Relaxed structures: amorphous Hf48Sr22La20Ba10 oxide

A learned potential made each cell by melting and quenching, and DFT then relaxed it at 0 K.

A cell of the glass, with its volume free (Ba4Hf19La8O63Sr9), relaxed in r2SCAN+rVV10:
103
Lattice="11.6969 0 0 0 11.6969 0 0 0 11.6969" pbc="T T T"
O 2.32 5.522 0.231
O 6.639 7.757 0.196
O 8.916 10.077 0.254
O 3.646 1.8 0.465
O 8.077 5.2 0.548
Hf 0.692 7.095 0.531
O 6.258 2.853 0.579
O 11.124 5.466 0.586
O 2.597 8.122 0.571
Hf 6.986 9.608 0.601
O 1.503 11.447 0.579
O 11.285 8.765 0.861
O 10.516 0.59 1.071
O 9.402 3.006 1.104
O 5.728 10.966 1.264
O 4.767 5.233 1.718
Sr 1.109 3.882 1.942
Hf 9.619 4.879 1.928
Hf 3.296 6.581 1.893
Sr 3.514 10.311 2.019
O 9.317 6.919 2.143
Hf 0.256 11.556 2.228
Sr 8.393 0.696 2.298
La 6.828 6.631 2.269
Hf 9.804 8.925 2.3
La 4.66 2.869 2.418
O 1.251 6.601 2.409
O 7.746 9.124 2.485
O 4.463 7.981 2.783
O 10.247 10.773 3.067
O 1.378 10.262 3.318
O 10.925 4.191 3.402
O 0.477 1.419 3.497
O 8.193 4.831 3.498
O 2.691 3.197 3.606
O 3.981 0.661 3.798
O 3.059 6.092 3.948
O 10.775 8.315 3.928
O 6.053 2.768 4.177
La 1.359 8.032 4.211
O 8.94 1.965 4.334
O 7.12 0.122 4.453
O 6.473 7.156 4.611
Hf 2.321 1.523 4.753
Hf 10.829 2.657 4.783
Sr 6.805 9.522 4.835
Hf 4.508 7.117 4.858
Hf 7.709 3.585 5.026
Sr 9.955 6.363 5.062
Hf 5.444 1.02 5.232
Sr 11.251 10.46 5.312
O 3.434 8.613 5.581
O 0.928 2.86 5.782
O 9.722 3.921 5.927
O 0.674 6.485 5.865
O 8.932 10.23 5.863
O 1.601 0.076 6.046
Hf 8.482 0.496 6.029
La 2.332 4.839 5.968
O 3.794 2.056 6.072
O 10.421 1.014 6.178
O 4.394 5.707 6.249
O 5.299 11.056 6.404
O 7.04 1.885 6.457
O 7.203 4.67 6.574
O 10.745 8.386 6.803
O 7.011 9.062 7.301
La 3.026 10.414 7.309
Hf 9.019 9 7.617
Hf 0.435 7.154 7.846
Ba 0.519 1.541 7.946
Ba 6.127 6.757 7.878
Ba 5.175 3.166 7.977
La 8.988 4.567 8.136
O 8.181 11.389 8.132
O 2.045 6.004 8.183
O 8.659 7.091 8.204
O 1.472 8.947 8.326
Hf 6.071 10.614 8.343
O 10.981 5.636 8.435
O 4.569 9.31 8.757
O 5.18 0.619 8.853
O 9.849 9.502 9.4
O 1.936 11.617 9.487
O 2.603 2.846 9.627
O 7.041 4.096 9.618
O 4.571 5.996 9.667
La 3.193 7.58 9.821
O 10.706 0.377 9.966
Sr 0.816 4.639 10.039
O 9.781 3.433 10.105
Hf 8.819 11.177 10.109
O 0.53 7.384 10.22
O 6.879 10.416 10.305
La 0.432 10.022 10.358
Ba 9.187 7.153 10.779
Hf 2.197 1.368 10.922
O 8.288 1.259 11.025
Sr 5.689 0.808 11.146
Sr 4.377 4.287 11.114
Hf 10.425 1.911 11.33
Hf 7.861 3.456 11.291
O 0.641 2.522 11.517

A cell of the glass, with its volume free (Ba4Hf19La8O62Sr8), relaxed in r2SCAN+rVV10:
101
Lattice="11.5922 0 0 0 11.5922 0 0 0 11.5922" pbc="T T T"
Sr 11.289 6.702 0.049
O 3.033 1.947 0.068
La 7.708 6.735 0.353
O 9.29 1.974 0.502
O 3.894 10.825 0.488
O 1.207 11.493 0.597
O 3.037 7.891 0.904
Hf 10.305 3.713 0.975
O 6.474 2.369 1.228
Hf 1.753 3.091 1.17
O 6.151 5.192 1.164
Hf 2.093 9.705 1.173
O 2.927 4.61 1.341
O 6.358 8.452 1.415
O 0.231 8.819 1.359
O 9.872 10.805 1.8
O 11.541 2.436 1.976
O 9.33 7.218 1.999
La 4.373 0.998 2.071
O 11.106 5.277 2.077
O 6.393 11.152 2.056
Sr 4.315 6.297 2.441
O 8.832 3.84 2.466
La 8.511 0.943 2.556
Hf 6.774 3.932 2.577
Hf 10.077 9.027 2.665
O 2.388 2.062 2.847
O 2.639 10.589 2.874
La 0.542 0.437 3.035
Hf 6.418 9.505 3.224
Hf 9.579 5.618 3.392
O 8.301 9.42 3.763
O 5.255 4.236 3.858
O 7.518 5.493 3.94
O 11.35 9.458 4.029
O 10.185 0.998 4.12
O 7.218 2.498 4.246
O 5.367 7.962 4.175
O 4.604 1.263 4.332
Sr 0.95 7.15 4.284
O 3.114 5.895 4.737
O 9.804 7.129 4.735
O 10.724 4.74 4.837
O 5.914 10.675 4.817
Sr 3.142 3.244 4.874
La 3.35 10.849 5.151
O 2.608 8.587 5.255
Hf 6.308 1.02 5.459
Hf 6.555 4.33 5.522
Sr 7.514 7.585 5.517
O 1.092 11.518 5.594
Hf 4.021 7.349 5.675
Sr 10.237 10.687 5.744
La 10.062 2.649 5.764
O 8.236 0.644 6.005
O 8.391 4.401 6.271
O 0.999 2.913 6.417
Hf 10.311 5.922 6.494
O 5.742 2.798 6.607
O 0.428 6.814 6.624
O 5.855 5.821 6.758
O 3.306 1.344 6.854
Hf 1.294 1.145 7.146
O 5.615 8.479 7.053
O 5.95 0.287 7.392
O 10.752 1.062 7.415
O 3.312 10.197 7.392
O 8.944 7.093 7.497
O 3.42 7.039 7.613
Ba 1.206 8.889 7.804
O 10.616 4.537 7.913
Ba 1.814 5.068 8.142
Hf 5.083 10.169 8.141
O 9.781 9.877 8.21
La 8.334 0.24 8.256
Hf 4.698 1.954 8.268
Hf 5.287 6.992 8.485
Ba 8.077 4.642 8.787
O 3.484 3.283 8.938
Hf 8.559 8.437 8.941
O 7.087 9.82 9.006
O 1.299 0.763 9.216
O 8.805 2.208 9.4
Sr 11.115 2.679 9.373
O 4.398 0.19 9.503
O 7.054 7.005 9.563
O 4.658 8.755 9.63
O 6.128 2.678 9.714
O 1.356 7.037 9.876
O 4.272 6.18 10.058
Hf 3.038 7.747 10.526
O 2.117 9.679 10.528
Hf 2.643 0.198 10.604
O 9.389 8.25 10.704
O 7.589 0.108 10.843
Hf 7.571 2.005 11.009
Ba 10.655 10.688 10.995
Sr 4.5 4.01 11.069
O 0.388 3.807 11.331
O 9.209 4.94 11.287
La 5.991 10.102 11.402

A cell of the glass, with its volume free (Ba4Hf19La8O63Sr9), relaxed in r2SCAN+rVV10:
103
Lattice="11.8163 0 0 0 11.8163 0 0 0 11.8163" pbc="T T T"
O 1.035 3.75 0.088
O 5.233 8.977 0.081
O 8.336 7.573 0.336
La 11.205 8.32 0.332
O 1.113 6.637 0.459
O 10.483 5.827 0.654
O 1.427 9.745 0.672
O 5.161 11.652 0.904
O 10.574 1.104 1.099
Hf 0.76 1.893 1.113
O 5.236 6.539 1.059
Hf 5.413 1.75 1.477
O 7.908 5.078 1.623
Hf 0.364 5.175 1.73
O 2.641 2.296 1.932
Sr 9.194 2.991 1.941
O 5.093 3.806 1.896
O 7.258 1.523 2.031
O 11.703 3.271 2.411
O 11.053 9.413 2.36
O 0.96 0.241 2.476
Hf 6.168 5.433 2.488
Ba 5.369 9.295 2.619
O 2.224 5.115 2.737
Hf 1.437 9.894 2.722
Sr 9.106 6.996 2.821
La 10.527 11.65 3.03
Hf 3.542 3.611 3.202
O 1.778 7.987 3.205
O 6.76 7.178 3.344
O 3.228 10.476 3.294
O 11.263 5.907 3.369
O 4.755 1.703 3.451
La 2.678 0.739 4.121
O 4.523 5.253 4.066
Hf 2.85 6.581 4.149
O 7.213 4.641 4.298
Sr 6.902 0.96 4.443
O 9.519 2.407 4.402
O 4.288 7.82 4.624
O 0.677 10.518 4.607
O 6.397 10.416 4.669
O 9.051 11.277 4.763
O 2.662 3.021 4.9
Ba 0.136 3.856 5
Ba 11.621 7.961 5.173
O 9.034 8.057 5.159
Hf 8.477 3.67 5.47
La 6.122 6.539 5.542
Hf 8.005 9.721 5.588
O 1.844 6.128 5.771
Sr 4.467 9.64 6.018
O 0.298 1.055 6.376
O 3.057 11.598 6.351
O 7.782 2.264 6.614
O 9.821 4.513 6.598
Hf 1.074 10.989 6.564
La 9.754 0.689 6.795
O 6.799 8.529 6.823
O 2.047 9.149 6.918
Sr 3.495 3.864 7.078
O 11.072 10.326 7.235
O 4.4 6.357 7.293
O 8.141 10.793 7.309
Sr 9.079 6.728 7.53
O 7.032 5.365 7.551
O 11.478 7.393 7.844
O 4.235 1.665 7.912
La 2.245 7.243 7.982
O 5.21 10.409 8.325
Hf 3.623 11.616 8.391
Hf 7.162 9.58 8.647
O 1.555 11.461 8.66
O 10.158 1.784 8.82
La 8.552 3.499 8.84
Hf 11.005 9.117 8.793
Hf 5.587 5.978 8.894
Sr 0.731 1.953 9.016
O 1.98 4.079 8.999
O 9.081 8.75 8.955
O 4.954 4.063 9.133
O 6.313 7.868 9.499
O 7.247 1.749 9.606
Hf 5.377 2.153 9.575
O 9.484 5.572 9.648
Ba 0.116 5.514 10.032
O 3.794 6.4 10.021
O 0.862 8.495 9.987
O 4.298 0.558 10.146
O 3.245 10.114 10.275
O 7.094 10.639 10.382
O 11.062 10.375 10.496
O 6.813 5.6 10.671
Hf 1.312 10.709 10.668
Sr 9.13 0.643 10.85
Hf 5.17 10.74 10.985
La 3.314 4.341 11.102
O 1.159 0.811 11.208
O 8.964 3.412 11.288
O 4.919 2.642 11.472
Hf 8.731 5.353 11.521
Hf 6.482 7.438 11.517
Sr 3.017 7.968 11.682

A cell of the glass, with its volume free (Ba4Hf19La8O63Sr9), relaxed in r2SCAN+rVV10:
103
Lattice="11.7675 0 0 0 11.7675 0 0 0 11.7675" pbc="T T T"
Hf 7.083 4.68 0.041
Hf 9.906 6.194 0.147
O 9.114 11.552 0.117
O 9.041 8.287 0.154
Sr 3.545 6.477 0.396
O 5.141 3.872 0.601
O 6.043 10.32 0.595
Hf 2.923 1.099 0.657
Hf 0.613 3.242 0.794
Hf 0.459 8.28 0.815
Ba 6.357 1.083 0.933
O 6.275 6.3 0.979
Sr 11.445 11.6 1.216
O 8.659 5.053 1.389
O 2.14 4.442 1.539
O 3.801 11.253 1.635
O 10.899 6.977 1.7
Sr 9.279 2.753 1.919
O 4.585 8.217 1.905
O 1.333 1.567 1.981
O 1.916 7.455 1.962
O 4.163 1.984 2.244
O 11.724 9.514 2.288
Hf 5.294 10.036 2.411
O 11.402 3.566 2.584
Hf 3.686 3.859 2.744
O 4.128 5.875 2.801
Hf 6.032 6.881 2.884
O 6.916 8.693 2.998
Sr 0.561 5.725 3.123
Sr 9.562 8.43 3.194
O 10.445 1.131 3.327
Hf 3.204 7.735 3.523
O 5.909 11.373 3.815
La 3.41 0.447 3.906
Hf 0.351 2.082 3.907
O 7.627 2.275 3.862
O 3.529 9.704 3.959
O 2.327 3.124 4.063
O 7.045 5.964 4.293
O 4.983 3.899 4.417
Sr 0.722 9.8 4.518
Ba 9.121 4.688 4.641
O 10.544 6.68 4.638
O 1.27 0.471 4.712
O 4.874 7.33 4.703
O 1.777 7.194 4.751
O 10.085 10.247 4.799
La 8.813 0.263 4.851
Hf 6.202 2.494 5.204
O 0.045 3.388 5.484
Hf 5.5 5.619 5.737
O 4.403 1.551 5.767
Ba 5.892 9.442 5.817
O 6.832 4.062 6.302
La 0.222 6.643 6.398
O 10.159 1.295 6.492
La 2.507 3.161 6.474
O 0.017 8.745 6.601
O 3.763 5.155 6.703
O 6.74 1.371 6.892
O 8.109 10.497 6.881
O 9.898 4.866 7.2
O 6.038 6.844 7.231
Hf 10.761 3.055 7.296
La 10.659 10.557 7.287
Hf 4.691 0.995 7.726
O 2.759 1.108 7.801
O 0.754 3.255 8.171
O 5.402 10.94 8.25
Ba 8.487 7.06 8.278
La 7.32 3.228 8.504
O 1.501 7.093 8.51
O 4.842 2.742 8.62
La 3.948 6.681 8.607
Hf 7.425 11.188 8.597
O 0.868 10.423 8.735
O 9.678 2.625 9.002
O 10.289 8.825 9.027
O 9.523 11.511 9.288
Sr 1.073 0.967 9.508
Hf 0.575 8.644 9.532
O 7.31 1.137 9.674
O 7.651 9.548 9.721
Sr 0.849 5.082 9.816
O 6.067 4.454 10.03
O 3.251 5.046 10.091
O 4.771 7.896 10.33
Hf 4.312 3.384 10.529
Hf 9.255 1.414 10.576
O 8.27 5.913 10.611
Hf 9.54 9.859 10.712
O 11.44 7.096 10.828
Sr 3.713 10.126 10.871
O 4.414 1.35 11.056
O 1.96 8.435 11.079
O 2.151 2.731 11.213
O 11.439 9.762 11.288
La 6.691 8.285 11.528
O 1.847 11.598 11.461
O 10.988 1.883 11.632
O 8.045 2.804 11.601
O 11.214 4.619 11.722

A cell of the glass, with its volume free (Ba4Hf19La8O62Sr8), relaxed in r2SCAN+rVV10:
101
Lattice="11.6077 0 0 0 11.6077 0 0 0 11.6077" pbc="T T T"
O 3.898 0.315 0.412
O 0.375 0.876 0.437
La 5.795 8.029 0.538
Hf 6.614 3.975 0.626
O 2.465 7.063 0.576
O 0.862 9.46 0.676
O 4.584 3.787 0.922
Hf 1.881 11.205 0.973
Sr 7.471 0.693 1.089
O 10.107 6.741 1.117
O 6.908 5.919 1.266
O 10.68 3.007 1.364
La 0.583 5.935 1.712
Ba 10.15 9.223 1.651
O 6.031 10.552 1.766
O 8.02 3.358 1.865
Hf 10.835 1.058 2.179
O 9.263 11.584 2.342
O 3.008 10.268 2.398
Hf 4.519 0.067 2.464
O 2.919 1.603 2.665
O 5.559 1.863 2.716
O 0.633 11.428 2.809
Hf 3.945 3.335 2.859
O 2.402 4.609 2.869
O 6.139 7.918 2.943
Hf 9.549 3.759 3.199
Ba 3.381 7.688 3.241
Hf 6.872 6.137 3.29
O 0.828 7.622 3.478
O 5.421 4.816 3.649
O 11.168 4.867 3.672
O 10.76 2.136 3.879
O 8.68 5.596 3.865
Sr 7.076 9.97 3.931
O 9.517 9.192 4.323
O 4.915 11.248 4.375
Sr 1.491 1.418 4.629
Sr 1.058 9.779 4.562
Sr 10.495 7.017 4.676
O 8.476 3.153 4.849
Sr 6.252 2.014 5.043
O 3.829 3.37 5.051
La 1.424 4.728 5.059
O 6.511 6.478 5.407
O 3.216 6.14 5.475
O 3.133 8.948 5.555
Hf 4.961 5.18 5.733
O 8.203 11.407 5.705
O 11.042 11.371 6.033
Hf 9.694 9.888 6.144
Hf 4.146 10.613 6.143
La 9.842 1.76 6.158
O 2.465 0.093 6.28
O 6.093 9.745 6.321
O 0.699 3.016 6.546
La 8.409 5.042 6.469
O 0.086 6.026 6.73
O 9.228 7.667 6.792
O 11.545 8.949 6.773
O 5.299 0.645 6.892
O 6.114 4.035 6.931
La 2.758 7.419 7.365
La 6.779 7.947 7.431
Hf 7.021 11.417 7.427
O 9.777 3.672 7.525
Ba 3.404 2.526 7.607
O 4.878 6.304 7.629
O 8.048 1.41 7.827
O 8.528 9.989 7.895
Hf 10.881 7.508 8.12
O 3.704 9.782 8.111
Hf 0.102 4.305 8.17
Ba 0.971 10.99 8.248
O 2.026 4.877 8.34
O 7.626 6.083 8.458
Hf 5.955 5.082 9.075
O 10.595 5.786 9.133
O 1.196 7.991 9.186
O 6.393 10.375 9.341
O 4.087 0.909 9.422
O 11.343 2.709 9.526
O 4.678 3.622 9.615
O 9.923 8.504 9.634
Sr 8.79 2.372 9.76
Hf 4.291 10.594 9.808
Hf 8.425 9.891 9.95
O 7.507 4.413 10.479
O 5.349 6.296 10.465
O 2.245 10.609 10.5
Sr 2.986 5.133 10.692
La 9.021 6.373 10.836
O 8.953 11.536 10.762
O 4.059 8.878 10.872
Hf 4.334 2.1 11.01
Hf 2.026 8.55 10.955
O 2.413 2.707 11.096
O 6.364 2.153 11.278
Hf 0.467 2.87 11.346
O 0.644 4.811 11.319
O 7.847 8.563 11.334

A cell of the glass, with its volume free (Ba4Hf19La8O63Sr9), relaxed in r2SCAN+rVV10:
103
Lattice="11.644 0 0 0 11.644 0 0 0 11.644" pbc="T T T"
O 8.183 10.517 0.149
O 7.458 2.356 0.295
O 11.181 6.885 0.348
Ba 6.035 6.739 0.411
O 4.512 4.708 0.529
O 2.621 7.452 0.821
O 11.62 10.42 0.799
O 8.3 7.819 1.1
O 2.951 2.341 1.293
Hf 8.865 3.212 1.507
Sr 0.529 2.709 1.591
Sr 5.358 2.644 1.661
O 7.887 4.974 1.735
O 5.901 10.682 1.836
Hf 7.695 9.524 1.9
Sr 2.365 9.763 1.95
O 9.933 1.347 2.13
Sr 3.254 5.559 2.33
O 1.146 0.499 2.641
Sr 10.092 6.338 2.57
O 9.408 9.956 2.652
Hf 11.141 11.109 2.729
O 10.321 3.828 2.844
O 5.579 6.523 3.113
O 7.772 2.915 3.436
O 0.374 9.332 3.428
O 5.039 4.094 3.626
Hf 6.928 5.014 3.565
O 5.148 1.312 3.744
O 6.919 9.274 3.775
O 3.566 10.521 3.869
Hf 5.639 10.983 3.872
Sr 2.768 1.476 4.027
Hf 9.884 2.177 4.141
O 2.29 4.069 4.163
O 8.167 6.472 4.237
O 0.37 6.253 4.259
O 7.313 0.324 4.53
O 10.486 0.268 4.53
O 0.047 2.654 4.937
Hf 0.658 8.134 5.014
Hf 6.507 2.136 5.08
La 5.634 7.79 5.071
O 2.722 7.912 5.097
Sr 8.842 10.202 5.057
Hf 3.944 4.377 5.341
Hf 0.592 4.561 5.433
O 10.067 4.84 5.516
O 6.829 4.291 5.563
O 5.261 10.044 5.724
O 10.24 8.184 5.793
Hf 3.134 10.029 5.828
O 8.859 2.233 5.954
O 4.49 2.664 5.957
Hf 9.069 6.6 6.005
O 1.048 9.846 6.139
O 2.874 0.317 6.23
O 2.307 4.942 6.548
O 4.604 6.006 6.47
O 7.312 7.384 6.711
Ba 0.347 0.654 6.789
O 6.512 1.263 6.922
O 0.801 7.276 7.035
Hf 9.692 3.686 7.206
Hf 2.724 6.866 7.214
O 11.643 3.994 7.416
O 3.651 8.692 7.391
O 9.029 10.874 7.388
La 6.536 5.124 7.748
Hf 8.342 1.057 7.77
O 8.974 5.519 7.769
La 4.241 1.247 7.936
La 11.113 9.097 8.08
O 10.16 1.914 8.348
O 7.983 3.211 8.444
Ba 7.061 9.365 8.365
O 5.234 3.379 8.749
O 1.832 11.048 8.879
O 4.956 11.005 8.995
O 2.816 6.729 9.27
O 9.51 8.1 9.327
O 7.508 0.88 9.609
O 2.671 2.468 9.573
La 3.508 9.283 9.622
Sr 0.345 3.152 9.681
O 10.691 10.774 9.816
Hf 6.716 2.841 10.052
La 3.654 4.543 10.17
O 6.834 4.906 10.22
O 0.933 8.755 10.252
Ba 9.3 5.647 10.398
O 5.607 8.866 10.607
Hf 0.851 10.933 10.594
O 4.979 1.751 10.928
O 1.447 4.909 11.029
Sr 9.542 0.857 11.093
Hf 1.335 6.914 11.128
La 6.011 11.168 11.132
O 0.824 1.249 11.168
Hf 2.951 1.383 11.267
La 10.033 8.948 11.447
O 2.945 11.005 11.48
O 10.128 3.38 11.597
